Relaxed structures: Nb2Ni7

Films of Nb2Ni7 with (001) faces were cut to different thicknesses. Each has the bulk's composition, and bare surfaces. The in-plane lattice was held at the bulk's, and all atoms relaxed.

Nb2Ni7 (C2/m), relaxed in r2SCAN+rVV10:
{"group": "C2/m", "cell": {"a": 4.525, "b": 7.974, "c": 6.148, "beta": 107.17}, "sites": [["Nb", "4i", 0.1122, 0.5, 0.2664], ["Ni", "2a", 0, 0, 0], ["Ni", "4e", 0.25, 0.25, 0], ["Ni", "8j", 0.1406, 0.1603, 0.3482]]}

The (001) surface of Nb2Ni7 (C2/m), 5.9 Å film, relaxed in r2SCAN:
9
Lattice="4.5983 0.0041 0 -2.2423 3.9448 0 0 0 17.0906" pbc="T T F"
Ni 2.093 1.727 6.522
Ni -0.198 3.034 6.522
Nb -0.231 0.406 7.032
Ni 2.069 0.408 8.545
Ni -1.352 2.378 8.545
Ni 0.947 2.38 8.545
Nb -0.231 0.406 10.059
Ni 2.093 1.727 10.569
Ni -0.198 3.034 10.569

The (001) surface of Nb2Ni7 (C2/m), 5.9 Å film, relaxed in PBEsol:
9
Lattice="4.5792 0 0 -2.2365 3.9345 0 0 0 17.0906" pbc="T T F"
Ni 2.082 1.719 6.526
Ni -0.199 3.025 6.526
Nb -0.23 0.405 7.041
Ni 2.06 0.405 8.545
Ni -1.348 2.372 8.545
Ni 0.941 2.372 8.545
Nb -0.23 0.405 10.05
Ni 2.082 1.719 10.565
Ni -0.199 3.025 10.565

The (001) surface of Nb2Ni7 (C2/m), 5.9 Å film, relaxed in r2SCAN+rVV10:
9
Lattice="4.5844 0.0032 0 -2.2363 3.9342 0 0 0 17.0906" pbc="T T F"
Ni 2.086 1.721 6.524
Ni -0.198 3.026 6.524
Nb -0.23 0.405 7.032
Ni 2.062 0.406 8.545
Ni -1.348 2.372 8.545
Ni 0.944 2.373 8.545
Nb -0.23 0.405 10.059
Ni 2.086 1.721 10.567
Ni -0.198 3.026 10.567

The (001) surface of Nb2Ni7 (C2/m), 11.7 Å film, relaxed in r2SCAN:
18
Lattice="4.5983 0.0041 0 -2.2423 3.9448 0 0 0 22.9624" pbc="T T F"
Ni 2.103 1.715 6.503
Ni -0.194 3.019 6.503
Nb -0.224 0.395 7.038
Ni 1.935 0.404 8.512
Ni -1.288 2.265 8.509
Ni 1.019 2.493 8.512
Nb -0.244 0.429 10.149
Ni 2.125 1.748 10.578
Ni -0.233 3.017 10.578
Ni 3.018 0.176 12.384
Ni 0.66 1.446 12.384
Nb -1.569 2.761 12.813
Ni 1.767 0.7 14.45
Ni 0.85 2.789 14.45
Ni -0.525 0.924 14.454
Nb -1.589 2.795 15.924
Ni 2.979 0.174 16.459
Ni 0.682 1.478 16.459

The (001) surface of Nb2Ni7 (C2/m), 11.7 Å film, relaxed in PBEsol:
18
Lattice="4.5792 0 0 -2.2365 3.9345 0 0 0 22.9624" pbc="T T F"
Ni 2.097 1.694 6.517
Ni -0.186 2.999 6.517
Nb -0.216 0.38 7.055
Ni 1.917 0.389 8.524
Ni -1.268 2.231 8.518
Ni 1.028 2.487 8.524
Nb -0.235 0.414 10.151
Ni 2.121 1.728 10.582
Ni -0.227 2.996 10.582
Ni 2.998 0.185 12.38
Ni 0.65 1.453 12.38
Nb -1.573 2.767 12.812
Ni 1.743 0.695 14.438
Ni -0.54 0.95 14.444
Ni 0.854 2.792 14.438
Nb -1.592 2.802 15.908
Ni 2.957 0.182 16.445
Ni 0.673 1.487 16.445

The (001) surface of Nb2Ni7 (C2/m), 11.7 Å film, relaxed in r2SCAN+rVV10:
18
Lattice="4.5844 0.0032 0 -2.2363 3.9342 0 0 0 22.9624" pbc="T T F"
Ni 2.095 1.709 6.514
Ni -0.192 3.012 6.514
Nb -0.224 0.393 7.046
Ni 1.933 0.402 8.522
Ni -1.285 2.261 8.517
Ni 1.014 2.482 8.522
Nb -0.242 0.426 10.151
Ni 2.118 1.742 10.581
Ni -0.232 3.008 10.581
Ni 3.008 0.176 12.381
Ni 0.658 1.443 12.381
Nb -1.566 2.755 12.812
Ni 1.762 0.702 14.44
Ni -0.523 0.92 14.446
Ni 0.844 2.782 14.44
Nb -1.584 2.787 15.916
Ni 2.968 0.173 16.448
Ni 0.681 1.475 16.448

The (001) surface of Nb2Ni7 (C2/m), 17.6 Å film, relaxed in r2SCAN:
27
Lattice="4.5983 0.0041 0 -2.2423 3.9448 0 0 0 28.8341" pbc="T T F"
Ni 2.111 1.7 6.493
Ni -0.185 3.005 6.493
Nb -0.216 0.38 7.017
Ni 1.922 0.394 8.504
Ni -1.273 2.239 8.497
Ni 1.034 2.499 8.504
Nb -0.239 0.42 10.134
Ni 2.134 1.744 10.569
Ni -0.234 3.007 10.569
Ni 3.019 0.175 12.366
Ni 0.661 1.445 12.366
Nb -1.569 2.759 12.841
Ni -0.461 0.811 14.417
Ni 1.838 0.813 14.417
Ni 0.717 2.786 14.417
Nb -1.596 2.808 15.994
Ni 3.015 0.182 16.468
Ni 0.657 1.452 16.468
Ni 1.668 2.565 18.265
Ni -0.701 3.828 18.265
Nb -0.684 1.203 18.7
Ni 1.754 1.233 20.33
Ni 0.399 3.073 20.33
Ni -1.892 3.329 20.337
Nb -0.706 1.243 21.817
Ni 1.618 2.566 22.341
Ni -0.677 3.871 22.341

The (001) surface of Nb2Ni7 (C2/m), 17.6 Å film, relaxed in PBEsol:
27
Lattice="4.5792 0 0 -2.2365 3.9345 0 0 0 28.8341" pbc="T T F"
Ni 2.108 1.674 6.517
Ni -0.174 2.98 6.517
Nb -0.205 0.36 7.046
Ni 1.916 0.372 8.526
Ni -1.253 2.205 8.516
Ni 1.043 2.479 8.526
Nb -0.227 0.4 10.147
Ni 2.135 1.718 10.583
Ni -0.225 2.979 10.583
Ni 3.005 0.172 12.372
Ni 0.657 1.44 12.372
Nb -1.565 2.754 12.852
Ni -0.46 0.809 14.417
Ni 1.83 0.809 14.417
Ni 0.711 2.777 14.417
Nb -1.591 2.799 15.982
Ni 3.002 0.178 16.462
Ni 0.654 1.446 16.462
Ni 1.648 2.574 18.251
Ni -0.712 3.835 18.251
Nb -0.693 1.219 18.688
Ni 1.743 1.247 20.308
Ni 0.38 3.075 20.308
Ni -1.903 3.348 20.318
Nb -0.715 1.259 21.788
Ni 1.597 2.573 22.317
Ni -0.685 3.879 22.317

The (001) surface of Nb2Ni7 (C2/m), 17.6 Å film, relaxed in r2SCAN+rVV10:
27
Lattice="4.5844 0.0032 0 -2.2363 3.9342 0 0 0 28.8341" pbc="T T F"
Ni 2.102 1.694 6.513
Ni -0.183 2.998 6.513
Nb -0.215 0.379 7.036
Ni 1.921 0.391 8.523
Ni -1.27 2.235 8.514
Ni 1.029 2.487 8.523
Nb -0.236 0.416 10.145
Ni 2.128 1.736 10.581
Ni -0.232 2.997 10.581
Ni 3.009 0.174 12.372
Ni 0.659 1.441 12.372
Nb -1.565 2.753 12.846
Ni -0.46 0.809 14.417
Ni 1.832 0.811 14.417
Ni 0.714 2.778 14.417
Nb -1.591 2.799 15.988
Ni 3.005 0.18 16.462
Ni 0.656 1.448 16.462
Ni 1.66 2.559 18.254
Ni -0.7 3.82 18.254
Nb -0.684 1.203 18.69
Ni 1.743 1.23 20.311
Ni 0.399 3.069 20.311
Ni -1.886 3.318 20.32
Nb -0.705 1.24 21.798
Ni 1.611 2.558 22.321
Ni -0.674 3.862 22.321
